Relaxed structures from a DFT study of the aqueous equilibrium [Fe(H2O)6]³⁺ + C3H10N2 ⇌ [Fe(C3H11N2)(OH)(H2O)4]³⁺ + H2O; ligand, in any protonation state: 1,3-diaminopropane

They can include metastable forms and fragments. Learned potentials proposed many of the starting structures.

A dissolved species (3 C, 1 Fe, 20 H, 2 N and 5 O atoms, charge +3, sextet), relaxed in B3LYP-D4 in a continuum of water:
31
pbc="F F F"
Fe -0.83 0.389 1.057
N 0.439 1.454 -0.291
C 1.419 0.663 -1.074
C 0.721 -0.146 -2.174
C 1.358 -1.496 -2.468
N 1.354 -2.376 -1.249
H -0.148 2.011 -0.921
H 0.937 2.133 0.293
H 2.171 1.339 -1.51
H 1.95 0.018 -0.359
H -0.331 -0.316 -1.897
H 0.702 0.43 -3.112
H 0.788 -2.02 -3.245
H 2.401 -1.405 -2.801
H 2.209 -2.261 -0.69
H 1.297 -3.369 -1.502
O 0.737 0.46 2.462
O -2.484 0.694 -0.202
O -2.164 -0.254 2.609
O -0.553 -1.364 0.551
O -1.365 2.331 1.801
H 1.104 1.329 2.699
H 1.5 -0.113 2.27
H -2.495 0.149 -1.007
H -2.682 1.603 -0.486
H -1.976 -1.128 2.992
H -2.28 0.35 3.362
H 0.552 -2.144 -0.611
H -1.048 -2.083 0.978
H -2.315 2.524 1.878
H -0.97 2.598 2.648

A dissolved species (3 C, 1 Fe, 18 H, 2 N and 4 O atoms, charge +3, sextet), relaxed in B3LYP-D4 in a continuum of water:
28
pbc="F F F"
Fe 0.824 -0.491 -0.13
N -0.473 0.509 -1.453
C -1.357 1.586 -0.933
C -2.239 1.114 0.214
C -1.495 0.772 1.498
N -0.659 -0.45 1.361
H 0.128 0.884 -2.196
H -1.047 -0.217 -1.901
H -1.983 1.945 -1.764
H -0.716 2.421 -0.614
H -2.946 1.926 0.445
H -2.848 0.251 -0.109
H -0.832 1.597 1.797
H -2.214 0.605 2.315
H -1.262 -1.265 1.195
H -0.176 -0.635 2.248
O 2.138 -1.53 1.124
O 2.338 -0.591 -1.568
O 0.186 -2.32 -0.866
O 1.715 1.243 0.517
H 2.771 0.235 -1.846
H 1.813 -2.074 1.862
H 0.528 -3.115 -0.42
H 1.196 2.056 0.648
H -0.761 -2.475 -1.03
H 2.857 -2.032 0.701
H 2.187 -1.119 -2.37
H 2.325 1.171 1.273

A dissolved species (3 C, 1 Fe, 18 H, 2 N and 4 O atoms, charge +3, sextet), relaxed in B3LYP-D4 in a continuum of water:
28
pbc="F F F"
Fe -1.515 -1.02 0.612
N 1.636 1.753 -2.136
C 1.73 0.644 -1.14
C 1.21 1.099 0.216
C 1.337 0.04 1.305
N 0.526 -1.182 1.042
H 1.987 1.462 -3.059
H 0.663 2.068 -2.264
H 2.786 0.347 -1.087
H 1.151 -0.193 -1.553
H 1.787 1.978 0.548
H 0.16 1.425 0.123
H 2.39 -0.263 1.424
H 0.997 0.459 2.26
H 0.942 -1.727 0.279
H 0.577 -1.792 1.866
O -2.349 -2.378 1.454
O -1.791 0.397 2.112
O -2.391 0.394 -0.562
O -1.256 -2.007 -1.209
H -0.656 -1.625 -1.873
H -1.672 0.091 3.028
H -2.293 0.387 -1.53
H -3.304 -2.548 1.391
H 2.186 2.574 -1.844
H -1.052 -2.957 -1.163
H -1.33 1.251 2.043
H -2.454 1.323 -0.281

A dissolved species (3 C, 1 Fe, 20 H, 2 N and 5 O atoms, charge +3, sextet), relaxed in B3LYP-D4 in a continuum of water:
31
pbc="F F F"
Fe -2.042 -0.003 -0.084
N -0.047 0.086 -0.845
C 0.883 1.068 -0.243
C 2.274 1.078 -0.881
C 3.089 -0.202 -0.755
N 3.43 -0.524 0.669
H 0.323 -0.865 -0.755
H -0.132 0.26 -1.852
H 0.934 0.861 0.836
H 0.434 2.064 -0.355
H 2.843 1.915 -0.443
H 2.177 1.293 -1.958
H 4.044 -0.099 -1.286
H 2.568 -1.082 -1.159
H 2.596 -0.737 1.234
H 4.046 -1.346 0.725
O -2.322 -1.832 -1.083
O -1.105 -1.243 1.448
O -2.813 1.057 -1.364
O -1.852 1.536 1.324
O -3.858 -0.497 0.901
H -2.312 1.48 -2.079
H -3.975 -0.163 1.807
H -1.728 2.434 0.972
H -0.285 -0.922 1.859
H -1.732 -2.57 -0.853
H -2.366 -1.802 -2.053
H 3.92 0.258 1.127
H -1.688 -1.488 2.186
H -4.102 -1.438 0.925
H -1.2 1.424 2.036

A dissolved species (3 C, 1 Fe, 20 H, 2 N and 5 O atoms, charge +3, sextet), relaxed in B3LYP-D4 in a continuum of water:
31
pbc="F F F"
Fe -0.659 -0.545 -1.008
N 0.362 -0.332 2.775
C 0.86 1.086 2.753
C 0.71 1.78 1.402
C 1.605 1.339 0.246
N 1.296 0.008 -0.346
H 0.052 -0.597 3.717
H 1.096 -1.003 2.514
H 1.905 1.068 3.09
H 0.266 1.629 3.498
H -0.347 1.768 1.097
H 0.956 2.837 1.59
H 1.502 2.072 -0.566
H 2.66 1.343 0.564
H 1.603 -0.748 0.275
H 1.878 -0.106 -1.182
O -1.404 -0.727 0.668
O 0.112 -2.509 -1.115
O -2.455 -1.226 -1.951
O 0.001 -0.396 -3.047
O -1.247 1.43 -1.369
H -2.335 -0.972 0.797
H -0.438 -0.483 2.109
H -0.293 -3.134 -0.49
H 0.11 -2.954 -1.981
H -2.946 -1.922 -1.482
H -2.367 -1.529 -2.871
H 0.606 -1.081 -3.379
H 0.382 0.454 -3.326
H -1.877 1.804 -0.73
H -1.592 1.645 -2.253

A dissolved species (3 C, 1 Fe, 18 H, 2 N and 4 O atoms, charge +3, sextet), relaxed in B3LYP-D4 in a continuum of water:
28
pbc="F F F"
Fe -0.241 0.661 0.545
N -0.811 0.125 -1.41
C 0.126 -0.707 -2.211
C 0.449 -2.035 -1.539
C 1.264 -1.925 -0.258
N 0.498 -1.284 0.844
H -1.716 -0.355 -1.326
H -1.002 0.998 -1.914
H -0.333 -0.889 -3.195
H 1.04 -0.117 -2.37
H 1.03 -2.637 -2.254
H -0.483 -2.594 -1.344
H 2.174 -1.329 -0.422
H 1.574 -2.927 0.077
H -0.303 -1.877 1.094
H 1.081 -1.231 1.687
O 1.566 1.396 -0.094
O -2.079 0.113 1.32
O 0.3 1.253 2.47
O -1.046 2.568 0.217
H 2.401 0.959 0.151
H 1.712 2.356 -0.02
H -2.683 0.835 1.567
H -2.148 -0.561 2.019
H -0.391 1.473 3.119
H 1.019 1.899 2.584
H -1.156 3.141 0.996
H -1.841 2.69 -0.332

A dissolved species (3 C, 1 Fe, 20 H, 2 N and 5 O atoms, charge +3, sextet), relaxed in B3LYP-D4 in a continuum of water:
31
pbc="F F F"
Fe -1.153 -0.327 -0.651
N 1.664 2.213 0.633
C 2.635 1.213 1.179
C 1.965 -0.133 1.425
C 1.784 -0.983 0.155
N 0.422 -1.566 0.051
H 1.076 1.827 -0.149
H 1.006 2.516 1.363
H 3.455 1.128 0.453
H 3.037 1.635 2.108
H 0.992 0.034 1.917
H 2.578 -0.684 2.153
H 1.956 -0.389 -0.753
H 2.519 -1.803 0.145
H 0.439 -2.341 -0.621
H 0.153 -1.989 0.947
O -1.658 0.437 1.224
O -2.424 -1.987 -0.117
O -1.064 -1.295 -2.511
O -3.029 0.476 -1.322
O -0.142 1.125 -1.182
H -2.354 -2.365 0.776
H -0.559 1.828 -1.706
H -3.345 1.245 -0.817
H -1.897 -0.195 1.923
H -0.951 -0.733 -3.296
H 2.143 3.056 0.293
H -3.06 0.739 -2.258
H -3.372 -1.827 -0.264
H -1.761 -1.939 -2.726
H -1.054 1.083 1.627

A dissolved species (3 C, 1 Fe, 20 H, 2 N and 5 O atoms, charge +3, sextet), relaxed in B3LYP-D4 in a continuum of water:
31
pbc="F F F"
Fe -1.162 -0.329 -0.595
N 1.91 2.198 0.633
C 2.758 1.101 1.2
C 1.934 -0.164 1.408
C 1.771 -0.991 0.123
N 0.422 -1.6 0.019
H 1.236 1.849 -0.093
H 1.331 2.626 1.368
H 3.587 0.933 0.498
H 3.175 1.475 2.144
H 0.947 0.115 1.812
H 2.42 -0.774 2.183
H 1.918 -0.373 -0.773
H 2.529 -1.789 0.09
H 0.44 -2.347 -0.684
H 0.173 -2.059 0.902
O -1.707 0.178 1.355
O -2.404 -2.072 -0.284
O -1.005 -1.075 -2.547
O -3.046 0.491 -1.229
O -0.186 1.205 -0.931
H -2.321 -2.559 0.553
H -0.653 1.969 -1.308
H -3.071 0.802 -2.15
H -1.611 1.112 1.608
H -1.714 -1.658 -2.868
H 2.479 2.947 0.221
H -3.378 1.227 -0.688
H -3.354 -1.903 -0.399
H -0.84 -0.423 -3.25
H -2.577 -0.114 1.678

A dissolved species with 12 outer waters (3 C, 1 Fe, 44 H, 2 N and 17 O atoms, charge +3, sextet), relaxed in B3LYP-D4 in a continuum of water:
67
pbc="F F F"
Fe -1.557 0.233 -0.53
N 0.382 0.547 -1.429
C 1.239 1.596 -0.841
C 2.517 1.875 -1.636
C 3.458 0.696 -1.852
N 3.973 0.127 -0.569
H 0.871 -0.351 -1.45
H 0.179 0.78 -2.405
H 1.469 1.307 0.193
H 0.649 2.519 -0.788
H 3.062 2.689 -1.129
H 2.246 2.253 -2.636
H 4.33 1.014 -2.438
H 2.975 -0.131 -2.391
H 3.226 -0.361 -0.008
H 4.71 -0.567 -0.748
O -2.036 -0.905 -2.229
O -0.617 -1.521 0.319
O -2.234 1.838 -1.185
O -1.115 1.118 1.318
O -3.359 -0.542 0.231
H -1.903 2.171 -2.055
H -3.5 -0.287 1.175
H -1.125 2.115 1.256
H 0.354 -1.434 0.517
H -1.816 -1.867 -2.154
H -1.704 -0.589 -3.108
H 4.388 0.857 0.026
H -1.051 -1.815 1.17
H -3.431 -1.538 0.226
H -0.339 0.836 1.875
O -3.19 0.096 2.866
H -3.753 0.589 3.482
H -2.477 0.703 2.578
O 2.457 -3.386 2.542
H 2.201 -4.258 2.2
H 3.336 -3.517 2.934
O 1.995 -1.178 0.911
H 1.762 -0.535 1.624
H 2.269 -1.988 1.397
O -1.516 3.668 0.735
H -0.722 4.176 0.45
H -1.842 3.208 -0.075
O 0.536 -2.095 4.066
H 1.243 -2.623 3.624
H 0.598 -2.299 5.011
O -3.46 -3.231 0.441
H -2.842 -3.526 -0.26
H -2.91 -3.208 1.249
O -1.792 -2.315 2.599
H -1.02 -2.326 3.212
H -2.322 -1.533 2.863
O -1.247 2.684 -3.631
H -1.133 1.808 -4.061
H -0.349 3.035 -3.536
O 0.91 0.34 2.893
H 0.745 -0.449 3.468
H 1.34 1.005 3.451
O -1.113 0.064 -4.589
H -0.235 -0.268 -4.837
H -1.676 -0.11 -5.361
O -1.396 -3.418 -1.477
H -0.798 -4.056 -1.895
H -0.866 -2.924 -0.809
O 0.732 5.163 0.005
H 0.733 5.365 -0.943
H 1.559 4.675 0.146
